Relaxed crystal structures

In3AsSe3 (P3m1), relaxed in r2SCAN+rVV10:
{"group": "P3m1", "cell": {"a": 4.128, "c": 13.341}, "sites": [["In", "1a", 0, 0, 0.5], ["As", "1b", "1/3", "2/3", 0.5861], ["In", "1b", "1/3", "2/3", 0.7776], ["Se", "1c", "2/3", "1/3", 0.8673], ["Se", "1c", "2/3", "1/3", 0.3756], ["In", "1c", "2/3", "1/3", 0.1867], ["Se", "1b", "1/3", "2/3", 0.099]]}

In3AsSe3 (P3m1), relaxed in r2SCAN+rVV10:
{"group": "P3m1", "cell": {"a": 4.132, "c": 13.107}, "sites": [["Se", "1a", 0, 0, 0.1], ["In", "1b", "1/3", "2/3", 0.2001], ["Se", "1c", "2/3", "1/3", 0.3212], ["In", "1c", "2/3", "1/3", 0.5156], ["As", "1a", 0, 0, 0.5917], ["In", "1a", 0, 0, 0.789], ["Se", "1b", "1/3", "2/3", 0.8755]]}

AgIn2AsSe2 (R3m), relaxed in r2SCAN+rVV10:
{"group": "R3m", "cell": {"a": 4.136, "c": 31.69}, "sites": [["In", "3a", 0, 0, 0], ["As", "3a", 0, 0, 0.7032], ["In", "3a", 0, 0, 0.7833], ["Se", "3a", 0, 0, 0.4888], ["Ag", "3a", 0, 0, 0.5714], ["Se", "3a", 0, 0, 0.2774]]}

AgAsSe (P-3m1), relaxed in r2SCAN+rVV10:
{"group": "P-3m1", "cell": {"a": 4.538, "c": 8.302}, "sites": [["As", "2d", "1/3", "2/3", 0.0067], ["Se", "2d", "1/3", "2/3", 0.3027], ["Ag", "2d", "2/3", "1/3", 0.3445]]}

AgAsSe (R-3m), relaxed in r2SCAN+rVV10:
{"group": "R-3m", "cell": {"a": 4.544, "c": 24.444}, "sites": [["As", "6c", 0, 0, 0.331], ["Se", "6c", 0, 0, 0.232], ["Ag", "6c", 0, 0, 0.1065]]}

Ag2Se (P63/mmc), relaxed in r2SCAN+rVV10:
{"group": "P6_3/mmc", "cell": {"a": 4.304, "c": 8.184}, "sites": [["Ag", "4f", "1/3", "2/3", 0.5829], ["Se", "2c", "1/3", "2/3", 0.25]]}

Ag2Se (R-3m), relaxed in r2SCAN+rVV10:
{"group": "R-3m", "cell": {"a": 4.556, "c": 24.578}, "sites": [["Ag", "6c", 0, 0, 0.3355], ["Se", "6c", 0, 0, 0.234], ["Ag", "6c", 0, 0, 0.4433]]}
